Relaxed structures: YIr6Ge3Si

One point defect at a time was put into YIr6Ge3Si: Si-on-Ge antisite; Ir interstitial. The perfect cell has 33 atoms. Its lattice was held, and the atoms relaxed.

YIr6Ge3Si (P-6m2), relaxed in r2SCAN:
{"group": "P-6m2", "cell": {"a": 7.115, "c": 3.854}, "sites": [["Ge", "3k", 0.3884, 0.1942, 0.5], ["Ir", "3j", 0.5302, 0.0605, 0], ["Ir", "3k", 0.2019, 0.4038, 0.5], ["Si", "1c", "1/3", "2/3", 0], ["Y", "1a", 0, 0, 0]]}

YIr6Ge3Si (P-6m2), relaxed in PBEsol:
{"group": "P-6m2", "cell": {"a": 7.088, "c": 3.844}, "sites": [["Ge", "3k", 0.389, 0.1945, 0.5], ["Ir", "3j", 0.5304, 0.0608, 0], ["Ir", "3k", 0.2021, 0.4042, 0.5], ["Si", "1c", "1/3", "2/3", 0], ["Y", "1a", 0, 0, 0]]}

A neutral Si-on-Ge antisite in YIr6Ge3Si (P-6m2), 33-atom cell, relaxed in r2SCAN:
33
Lattice="7.1152 0 3.8542 -3.5576 6.1619 3.8542 -3.5576 -6.1619 3.8542" pbc="T T T"
Ir -1.459 -3.276 3.847
Ir 3.587 0.383 3.833
Si 3.556 -2.053 3.854
Y 0.001 0 3.854
Ir -2.103 2.898 3.856
Ge -1.479 -4.965 5.782
Si 1.465 -4.954 5.781
Ir -3.556 -3.677 5.785
Ir 3.521 -3.712 5.779
Ge 0.003 -2.399 5.78
Ir -4.957 -1.246 5.781
Ir -2.152 -1.244 5.778
Ir 2.159 -1.249 5.776
Ir 4.954 -1.25 5.784
Ge -5.048 1.194 5.784
Ge -2.073 1.2 5.777
Ge 2.072 1.195 5.778
Ge 5.04 1.196 5.786
Ir 0.002 2.496 5.778
Ge -3.557 3.77 5.784
Ge 3.557 3.775 5.779
Ir -1.396 4.916 5.787
Ir 1.417 4.969 5.783
Y 3.537 -6.152 7.699
Ir -1.45 -3.261 7.716
Ir 1.463 -3.305 7.681
Si 3.554 -2.059 7.707
Si -3.555 -2.048 7.71
Y -0.019 0.013 7.718
Ir -3.521 0.385 7.736
Ir 3.554 0.373 7.706
Ir -2.096 2.864 7.73
Ir 2.094 2.899 7.708

A neutral Si-on-Ge antisite in YIr6Ge3Si (P-6m2), 33-atom cell, relaxed in PBEsol:
33
Lattice="7.0881 0 3.8436 -3.544 6.1385 3.8436 -3.544 -6.1385 3.8436" pbc="T T T"
Ir -1.451 -3.264 3.837
Si 3.543 -2.045 3.844
Y 0.001 0 3.844
Ir 3.573 0.383 3.823
Ir -2.097 2.886 3.846
Ge -1.471 -4.944 5.767
Si 1.457 -4.934 5.765
Ir -3.543 -3.66 5.769
Ir 3.508 -3.694 5.764
Ge 0.002 -2.393 5.764
Ir -4.936 -1.243 5.765
Ir -2.146 -1.24 5.762
Ir 2.153 -1.246 5.76
Ir 4.933 -1.247 5.768
Ge -5.025 1.191 5.769
Ge -2.068 1.197 5.761
Ge 2.067 1.192 5.762
Ge 5.018 1.192 5.77
Ir 0.002 2.49 5.763
Ge -3.543 3.752 5.769
Ge 3.544 3.756 5.762
Ir -1.389 4.896 5.771
Ir 1.409 4.947 5.767
Y 3.524 -6.13 7.678
Ir 1.455 -3.292 7.661
Ir -1.443 -3.25 7.694
Si 3.54 -2.052 7.686
Si -3.541 -2.04 7.689
Y -0.018 0.013 7.696
Ir -3.509 0.386 7.713
Ir 3.54 0.373 7.685
Ir -2.09 2.853 7.708
Ir 2.088 2.887 7.687

A neutral Ir interstitial in YIr6Ge3Si (P-6m2), 33-atom cell, relaxed in r2SCAN:
{"group": "R32", "cell": {"a": 12.324, "c": 11.563}, "sites": [["Ge", "9e", 0, 0.8019, 0.5], ["Ge", "18f", 0.001, 0.8017, 0.1633], ["Ir", "3b", 0, 0, 0.5], ["Ir", "9d", 0, 0.5312, 0], ["Ir", "9e", 0, 0.2134, 0.5], ["Ir", "18f", 0.0002, 0.5297, 0.3334], ["Ir", "18f", 0.0014, 0.2014, 0.8362], ["Si", "9d", 0, 0.3349, 0], ["Y", "3a", 0, 0, 0], ["Y", "6c", 0, 0, 0.2895]]}

A neutral Ir interstitial in YIr6Ge3Si (P-6m2), 33-atom cell, relaxed in PBEsol:
{"group": "R32", "cell": {"a": 12.277, "c": 11.531}, "sites": [["Ge", "9e", 0, 0.8007, 0.5], ["Ge", "18f", 0.0009, 0.8017, 0.1632], ["Ir", "3b", 0, 0, 0.5], ["Ir", "9d", 0, 0.5313, 0], ["Ir", "9e", 0, 0.2125, 0.5], ["Ir", "18f", 0.0004, 0.53, 0.3336], ["Ir", "18f", 0.0011, 0.2018, 0.8363], ["Si", "9d", 0, 0.335, 0], ["Y", "3a", 0, 0, 0], ["Y", "6c", 0, 0, 0.2891]]}
